Relaxed surfaces of SbSe2Cu (P3m1)

Miller indices refer to the conventional cell with roughly a = 4.0 Å, c = 6.6 Å. A slab's termination, or an adsorbate's site, needn't be the most stable one. Unless it was free, the lattice is the bulk crystal's, which may come from another functional.

A (0001) slab (2 Cu, 2 Sb and 4 Se atoms), relaxed in r2SCAN+rVV10 with the first 4 atoms held:
8
Lattice="4.042 0 0 -2.021 3.5005 0 0 0 24.9951" pbc="T T F"
Sb 0 0 9.764
Se 0 2.334 11.301
Cu 0 2.334 13.694
Se 2.021 1.167 14.402
Se 2.021 1.167 7.577
Cu 0 2.334 7.819
Sb 0 0 16.383
Se 0 2.334 17.883

A (11-20) slab (7 Cu, 7 Sb and 14 Se atoms), relaxed in r2SCAN+rVV10:
28
Lattice="6.5544 0 0 0 7.001 0 0 0 26.406" pbc="T T F"
Se 4.608 2.469 7.029
Se 1.414 4.58 7.067
Sb 0.011 6.728 7.314
Cu 3.557 4.321 8.017
Sb 6.268 3.323 8.846
Se 1.45 1.105 9.033
Cu 3.862 1.463 9.052
Se 4.634 6.067 9.178
Se 4.547 2.394 11.182
Se 1.533 4.74 11.169
Cu 3.897 4.69 11.224
Sb 0.051 0 11.277
Se 1.592 1.234 13.203
Cu 3.98 1.233 13.203
Sb 0.145 3.616 13.203
Se 4.709 5.904 13.203
Sb 0.051 0 15.129
Se 4.547 2.394 15.224
Se 1.533 4.74 15.237
Cu 3.897 4.69 15.182
Se 4.634 6.067 17.228
Se 1.45 1.105 17.373
Cu 3.862 1.463 17.354
Sb 6.268 3.323 17.56
Cu 3.557 4.321 18.389
Sb 0.011 6.728 19.092
Se 1.414 4.58 19.339
Se 4.608 2.469 19.377

A (01-13) slab (7 Cu, 7 Sb and 14 Se atoms), relaxed in r2SCAN+rVV10 with the first 9 atoms held:
28
Lattice="4.042 0 0 -2.021 12.379 0 0 0 27.0943" pbc="T T F"
Sb 0 5.905 11.533
Cu 0 2.536 12.523
Se 2.021 3.9 12.541
Se 0 10.678 12.7
Sb 2.021 8.874 13.386
Cu 2.021 5.505 14.376
Se 0 6.87 14.394
Se 0 1.268 14.554
Sb 0 11.844 15.239
Se 2.021 1.903 7.208
Sb 0 0.128 7.954
Se 0 10.313 8.571
Se 0 4.817 8.983
Sb 2.021 3.065 9.633
Cu 2.021 9.85 9.699
Cu 0 11.696 10.517
Se 0 0.87 10.566
Se 2.021 7.745 10.843
Cu 0 8.429 16.248
Se 2.021 9.753 16.237
Se 2.021 4.333 16.532
Sb 0 2.457 17.479
Cu 2.021 11.726 17.574
Se 0 7.374 18.358
Se 2.021 0.091 18.47
Sb 2.021 5.689 18.835
Cu 2.021 2.21 19.434
Se 0 3.369 20.007

A (01-11) slab (5 Cu, 5 Sb and 10 Se atoms), relaxed in r2SCAN+rVV10 with the first 6 atoms held:
20
Lattice="4.042 0 0 -2.021 7.4306 0 0 0 27.7585" pbc="T T F"
Se 0 3.497 11.355
Cu 2.021 7.257 13.315
Se 2.021 1 14.011
Sb 0 3.241 14.138
Se 2.021 5.146 14.443
Cu 2.021 1.476 16.403
Se 0 5.259 7.527
Sb 2.021 7.423 8.103
Se 2.021 1.932 8.373
Cu 2.021 4.345 8.369
Cu 0 5.437 9.916
Se 2.021 6.743 10.753
Sb 2.021 1.631 11.13
Se 0 2.62 16.995
Sb 2.021 4.847 17.509
Se 0 6.829 17.664
Cu 0 3.191 19.408
Se 2.021 4.356 20.089
Sb 0 6.876 20.337
Se 0 1.161 20.655
